Relaxed surfaces of ZrInCo2 (Fm-3m)

Miller indices refer to the conventional cell with roughly a = 6.2 Å. A slab's termination, or an adsorbate's site, needn't be the most stable one. Unless it was free, the lattice is the bulk crystal's, which may come from another functional.

A (110) slab (12 Co, 6 In and 6 Zr atoms), relaxed in r2SCAN:
24
Lattice="4.4946 0 0 0 6.1839 0 0 0 26.2366" pbc="T T F"
In 2.247 0 7.377
Co 0 1.492 7.586
Zr 2.247 3.092 7.569
Co 0 4.692 7.586
Co 2.247 1.551 9.716
Co 2.247 4.633 9.716
Zr 0 0 9.763
In 0 3.092 9.758
In 2.247 0 11.986
Co 0 1.547 12.009
Zr 2.247 3.092 11.987
Co 0 4.637 12.009
Zr 0 0 14.249
Co 2.247 1.545 14.228
Co 2.247 4.639 14.228
In 0 3.092 14.25
In 2.247 0 16.478
Co 0 1.541 16.52
Zr 2.247 3.092 16.474
Co 0 4.643 16.52
Zr 0 0 18.667
Co 2.247 1.6 18.65
Co 2.247 4.584 18.65
In 0 3.092 18.859

A (311) slab (24 Co, 12 In and 12 Zr atoms, net moment 0.9 μB), relaxed in r2SCAN:
48
Lattice="7.6448 0 0 -2.3597 8.5485 0 0 0 26.4697" pbc="T T F"
In 6.375 2.034 7.529
Co 5.149 6.365 7.997
Co 3.914 1.206 8.192
Zr 1.173 0.435 8.527
Zr -0.086 4.725 8.554
Co 5.137 3.881 8.935
Co 3.9 8.308 8.917
In 2.518 3.21 9.321
In 1.361 7.412 9.325
Co -0.016 2.432 9.901
Co -1.175 6.692 9.911
Zr 3.83 5.906 10.316
Zr 5.007 1.644 10.421
Co 2.42 0.853 10.822
Co 1.232 5.119 10.809
In 7.505 0.086 11.333
In 6.313 4.358 11.335
Co 3.735 3.603 11.792
Co 2.568 7.854 11.79
Zr 1.19 2.812 12.287
Zr 0.013 7.09 12.285
Co 5.066 6.317 12.731
Co 6.264 2.047 12.783
In 3.682 1.27 13.246
In 2.5 5.543 13.223
Co 1.116 0.496 13.739
Co -0.082 4.765 13.687
Zr 4.992 4 14.183
Zr 3.809 8.271 14.185
Co 2.447 3.21 14.678
Co 1.254 7.507 14.68
In -0.131 2.454 15.135
In -1.323 6.726 15.137
Co 3.762 5.96 15.648
Co 4.95 1.693 15.661
Zr 1.175 5.168 16.049
Zr 2.352 0.906 16.154
Co 7.357 0.12 16.559
Co 6.198 4.38 16.568
In 3.664 3.603 17.148
In 2.462 7.949 17.145
Co 1.045 2.931 17.535
Co -0.077 7.053 17.552
Zr 6.268 2.087 17.916
Zr 5.009 6.377 17.943
Co 2.268 5.606 18.277
Co 1.033 0.447 18.473
In -0.193 4.779 18.941

A (111) slab (24 Co, 12 In and 12 Zr atoms, net moment 0.9 μB), relaxed in r2SCAN with the first 16 atoms held:
48
Lattice="8.9893 0 0 4.4946 7.6448 0 0 0 24.9983" pbc="T T F"
In 4.495 0.141 11.136
In 8.989 0.141 11.136
In 6.742 3.964 11.136
In 11.237 3.964 11.136
Co 4.495 2.713 12.045
Co 8.989 2.713 12.045
Co 6.742 6.536 12.045
Co 11.237 6.536 12.045
Zr 2.247 1.463 12.954
Zr 6.742 1.463 12.954
Zr 4.495 5.285 12.954
Zr 8.989 5.285 12.954
Co 4.495 0.212 13.863
Co 8.989 0.212 13.863
Co 6.742 4.035 13.863
Co 11.237 4.035 13.863
In 2.247 1.394 7.538
In 6.742 1.394 7.544
In 4.494 5.212 7.54
In 8.99 5.212 7.54
Co 4.496 0.102 8.471
Co 8.988 0.102 8.471
Co 6.742 3.923 8.475
Co 11.237 3.926 8.477
Zr 4.494 2.657 9.295
Zr 8.99 2.657 9.295
Zr 6.742 6.477 9.29
Zr 11.237 6.479 9.295
Co 2.247 1.397 10.256
Co 6.742 1.398 10.27
Co 4.495 5.22 10.261
Co 8.989 5.22 10.261
In 4.512 2.777 14.723
In 8.972 2.777 14.723
In 11.237 6.612 14.716
In 6.742 6.593 14.781
Co 2.247 1.549 15.612
Co 4.489 5.34 15.696
Co 8.995 5.34 15.696
Co 6.742 1.542 15.822
Zr 4.414 0.253 16.504
Zr 9.07 0.253 16.504
Zr 6.742 4.117 16.506
Zr 11.237 4.101 16.533
Co 11.237 6.81 17.31
Co 4.437 2.786 17.353
Co 9.047 2.786 17.353
Co 2.247 1.753 17.985

A (331) slab (32 Co, 16 In and 16 Zr atoms, net moment 0.2 μB), relaxed in r2SCAN:
64
Lattice="4.4946 0 0 0 19.0885 0 0 0 26.6487" pbc="T T F"
Zr 2.247 2.391 7.724
Co 0 4 8.015
Co 2.247 13.725 8.049
In 2.247 5.486 8.117
In 0 15.112 8.203
Co 2.247 16.53 8.631
Co 0 6.884 8.668
Zr 2.247 8.443 9.021
Zr 0 18.089 8.974
Co 2.247 0.467 9.372
Co 0 9.982 9.393
In 2.247 11.487 9.578
In 0 1.927 9.691
Co 0 12.979 9.938
Co 2.247 3.435 10.027
Zr 0 4.94 10.441
Zr 2.247 14.502 10.434
Co 2.247 6.457 10.757
Co 0 16.055 10.782
In 0 7.951 11.147
In 2.247 17.504 11.144
Co 2.247 9.453 11.483
Co 0 18.987 11.482
Zr 2.247 1.418 11.871
Zr 0 10.968 11.863
Co 2.247 12.439 12.221
Co 0 2.914 12.254
In 2.247 4.426 12.601
In 0 13.967 12.57
Co 0 5.922 12.968
Co 2.247 15.477 12.972
Zr 2.247 7.429 13.314
Zr 0 16.97 13.334
Co 0 8.923 13.677
Co 2.247 18.478 13.68
In 0 0.884 14.047
In 2.247 10.433 14.079
Co 2.247 2.397 14.395
Co 0 11.96 14.427
Zr 0 3.893 14.777
Zr 2.247 13.432 14.786
Co 2.247 5.413 15.166
Co 0 14.946 15.166
In 0 6.895 15.504
In 2.247 16.448 15.502
Co 2.247 8.344 15.867
Co 0 17.942 15.891
Zr 2.247 0.371 16.207
Zr 0 9.897 16.215
Co 0 1.876 16.621
Co 2.247 11.421 16.71
In 2.247 3.384 16.958
In 0 12.913 17.071
Co 0 4.844 17.277
Co 2.247 14.417 17.256
Zr 0 15.957 17.628
Zr 2.247 6.31 17.675
Co 0 7.87 18.018
Co 2.247 17.515 17.981
In 2.247 9.287 18.445
In 0 18.914 18.532
Co 2.247 1.311 18.634
Co 0 10.675 18.6
Zr 0 2.92 18.925
